Relaxed point defects in PbHfS3 (Pnma)

Each is one defect in a periodic cell, named by the atoms that it adds and removes. Nearby atoms may have rearranged, and its site needn't be the most stable one. Unless it was free, the lattice is the bulk crystal's, which may come from another functional.

One S vacancy (Hf12Pb12S35, charge +2), relaxed in r2SCAN:
59
Lattice="-7.0429 0 6.7352 0 -9.7264 6.7352 7.0429 9.7264 6.7352" pbc="T T T"
S 0.181 -2.429 2.664
Hf -0.002 -4.835 3.369
Hf -0.003 -0.03 3.366
S -0.138 2.381 4.081
S -2.128 -0.499 4.671
S 1.414 -0.506 5.426
S 3.344 2.435 6.045
Pb -0.512 -2.449 6.479
Hf -3.518 -0.001 6.752
Hf 3.5 0.013 6.786
Hf 3.486 4.855 6.774
Pb 0.496 -7.317 6.908
Pb 0.482 2.427 6.894
S -3.438 -2.451 7.42
S 3.609 7.296 7.395
S -1.397 -9.268 8.033
S -1.409 -5.396 8.042
S -1.366 0.466 8.062
S -1.355 4.383 8.067
S 5.62 4.384 8.069
S -4.974 -5.446 8.757
S 2.169 -5.42 8.842
S -4.875 0.517 8.845
S 2.058 0.556 8.824
S 2.063 4.33 8.84
S 0.209 -2.572 9.296
Pb -3.049 -7.312 9.965
Hf 0.001 -0.343 9.988
Pb -3.105 2.422 9.981
Pb 4.001 2.438 9.953
Hf -0.006 5.203 10.002
Hf -0.014 -4.99 10.136
Pb 3.121 -2.509 10.265
Pb -3.984 -2.364 10.276
Pb 3.093 7.311 10.252
S -2.11 -4.357 11.397
S 4.921 -0.529 11.401
S -2.061 -0.401 11.422
S -2.074 5.253 11.413
S 4.912 5.392 11.4
S 1.353 -0.383 12.097
S 1.344 5.253 12.123
S -5.62 -4.37 12.163
S 1.389 -4.385 12.16
S 1.397 9.255 12.167
S -3.598 -7.295 12.811
S 3.414 2.431 12.766
Pb -0.497 -2.414 13.212
Pb -0.488 7.288 13.335
Hf 3.521 0.011 13.436
Hf -3.502 -4.871 13.48
Hf 3.523 4.861 13.461
Pb 0.55 2.47 13.729
S -3.369 -2.423 14.182
S -1.441 0.565 14.828
S 2.06 0.59 15.469
S 0.171 -2.295 16.043
Hf -0.021 0.124 16.88
S -0.164 2.476 17.587

One S vacancy (Hf12Pb12S35), loosely relaxed in r2SCAN:
59
Lattice="-7.0429 0 6.7352 0 -9.7264 6.7352 7.0429 9.7264 6.7352" pbc="T T T"
S 0.119 -2.425 2.688
Hf 0.06 0.003 3.357
S -0.166 2.408 4.069
S -2.098 -0.476 4.716
S 1.409 -0.486 5.446
S 3.435 2.424 6.091
Pb -0.524 -2.444 6.482
Hf -3.535 -4.865 6.756
Hf -3.561 0.027 6.778
Hf 3.522 -0.006 6.782
Hf 3.529 4.827 6.794
Pb 0.511 -7.316 6.929
Pb 0.514 2.431 6.88
S -3.425 -2.428 7.391
S 3.598 7.295 7.384
S -1.413 -9.252 8.032
S -1.411 -5.373 8.031
S -1.355 4.374 8.044
S 5.671 4.375 8.009
S -1.376 0.516 8.054
S 2.148 -5.385 8.826
S -4.905 0.537 8.819
S 2.082 0.546 8.83
S 2.09 4.308 8.843
S -4.865 -5.262 8.874
S 0.104 -2.488 9.375
Pb -3.063 -7.276 9.952
Hf -0.011 -0.201 10.035
Pb 4.038 2.42 10
Hf 0.038 -4.948 10.115
Hf 0.008 5.041 10.061
Pb -4.013 -2.543 10.2
Pb 3.085 -2.495 10.248
Pb -2.417 2.412 10.161
Pb 3.087 7.465 10.215
S -2.099 -4.364 11.437
S -2.119 -0.479 11.418
S 4.881 -0.483 11.404
S -2.141 5.335 11.389
S 4.899 5.363 11.394
S -5.65 -4.361 12.173
S 1.396 -4.404 12.178
S 1.299 -0.369 12.178
S 1.311 5.263 12.177
S 1.372 9.246 12.185
S -3.651 -7.285 12.764
S 3.26 2.441 12.79
Pb 0.216 2.392 12.864
Pb -0.529 -2.479 13.272
Pb -0.508 7.31 13.352
Hf -3.555 -4.891 13.51
Hf 3.484 0.022 13.499
S -3.376 -2.431 14.201
S -1.393 0.536 14.791
S 2.175 0.412 15.619
S 0.105 -2.381 16.132
Hf -0.025 0.081 16.841
Hf -0.008 4.858 16.815
S -0.119 2.454 17.573

One S vacancy (Hf12Pb12S35, charge +1, atomic moments summing to 0.4 μB), relaxed in r2SCAN:
59
Lattice="-7.0429 0 6.7352 0 -9.7264 6.7352 7.0429 9.7264 6.7352" pbc="T T T"
S 0.141 -2.419 2.676
Hf 0.033 -0.009 3.375
S -0.147 2.401 4.066
S -2.098 -0.476 4.7
S 1.414 -0.498 5.438
S 3.39 2.422 6.045
Pb -0.516 -2.453 6.484
Hf -3.538 -4.854 6.753
Hf -3.524 0.024 6.755
Hf 3.519 -0.007 6.779
Hf 3.518 4.831 6.791
Pb 0.502 -7.314 6.911
Pb 0.508 2.425 6.89
S -3.426 -2.421 7.394
S 3.61 7.285 7.383
S -1.392 -9.255 8.034
S -1.397 -5.375 8.033
S 5.666 4.35 8.021
S -1.37 0.502 8.074
S -1.352 4.367 8.063
S -4.87 0.548 8.843
S 2.082 0.542 8.832
S 2.079 4.295 8.838
S 2.19 -5.412 8.857
S -4.87 -5.263 8.869
S 0.177 -2.521 9.343
Pb -3.067 -7.275 9.939
Hf -0.002 -0.261 10.034
Pb -2.959 2.398 10.013
Pb 4.016 2.418 10.016
Hf 0.007 5.103 10.046
Hf 0.014 -4.962 10.132
Hf 7.033 4.869 10.091
Pb -4.012 -2.541 10.201
Pb 3.087 7.448 10.212
Pb 3.124 -2.497 10.267
S -2.084 -4.36 11.433
S -2.09 -0.453 11.419
S 4.902 -0.473 11.405
S -2.104 5.282 11.408
S 4.905 5.375 11.393
S -5.636 -4.371 12.188
S 1.399 -4.396 12.171
S 1.332 -0.389 12.164
S 1.335 5.28 12.167
S 1.383 9.265 12.195
S -3.618 -7.282 12.781
S 3.265 2.44 12.815
Pb 0.242 2.415 13.018
Pb -0.507 -2.457 13.26
Pb -0.495 7.307 13.341
Hf -3.517 -4.879 13.495
Hf 3.498 0.015 13.495
S -3.364 -2.43 14.202
S -1.394 0.571 14.786
S 2.17 0.43 15.605
S 0.126 -2.352 16.118
Hf -0.015 0.111 16.854
S -0.124 2.467 17.58
